Relaxed point defects in Hf2ZrN2 (R-3m)

Each is one defect in a periodic cell, named by the atoms that it adds and removes. Nearby atoms may have rearranged, and its site needn't be the most stable one. Unless it was free, the lattice is the bulk crystal's, which may come from another functional.

One interstitial Be atom (BeHf26N26Zr13), relaxed in r2SCAN with the lattice free:
66
Lattice="-4.8556 -4.6723 7.8199 -6.4742 1.8689 -7.8199 1.6185 -6.5413 -7.8199" pbc="T T T"
Be -6.489 -5.618 -11.727
Hf -4.805 -4.641 -10.372
N -6.489 -5.618 -9.092
N -3.25 -5.637 -9.145
N -4.881 -2.801 -9.147
Zr -4.875 -6.555 -7.792
Zr -8.107 -6.547 -7.792
Zr -1.628 -6.55 -7.841
Zr -6.484 -3.752 -7.792
Zr -3.242 -3.745 -7.808
Zr -4.862 -0.952 -7.825
N -9.708 -7.495 -6.489
N -6.487 -7.489 -6.47
N -3.254 -7.468 -6.489
N -0.015 -7.487 -6.541
N -8.11 -4.683 -6.47
N -4.869 -4.681 -6.47
N -1.65 -4.686 -6.486
N -6.504 -1.891 -6.489
N -3.243 -1.879 -6.481
N -4.864 0.939 -6.486
Hf -1.698 -8.463 -5.261
Hf -0.018 -5.54 -5.261
Hf -6.42 -0.046 -5.261
Hf -8.086 -8.411 -5.192
Hf -4.872 -8.425 -5.169
Hf -9.728 -5.614 -5.169
Hf -6.489 -5.618 -5.16
Hf -3.271 -5.605 -5.192
Hf -8.109 -2.838 -5.192
Hf -4.866 -2.814 -5.169
Hf -1.634 -2.809 -5.182
Hf -3.246 -0.013 -5.182
Hf -1.633 -0.945 -2.653
Hf -6.487 -9.352 -2.644
Hf -3.272 -9.366 -2.622
Hf -4.876 -6.55 -2.631
Hf -8.103 -6.548 -2.631
Hf -1.702 -6.517 -2.552
Hf -9.724 -3.752 -2.644
Hf -6.488 -3.755 -2.631
Hf -3.256 -3.749 -2.644
Hf -0.013 -3.726 -2.622
Hf -8.103 -1.023 -2.552
Hf -4.851 -0.958 -2.622
N -4.871 -10.288 -1.343
N -6.486 -7.479 -1.332
N -3.258 -7.502 -1.327
N -8.102 -4.69 -1.332
N -4.878 -4.685 -1.332
N -1.618 -4.672 -1.325
N -9.743 -1.872 -1.325
N -6.472 -1.877 -1.327
N -3.253 -1.882 -1.343
N -0.012 -1.88 -1.343
Zr -4.869 -8.411 -0.006
Zr -6.489 -5.618 0.003
Zr -3.259 -5.612 0.012
Zr -8.109 -2.824 0.012
Zr -4.879 -2.818 -0.006
Zr -1.637 -2.812 -0.021
Zr -0.015 -0.016 -0.021
N -4.875 -6.546 1.339
N -6.492 -3.757 1.339
N -3.241 -3.762 1.334
Hf -4.875 -4.687 2.638
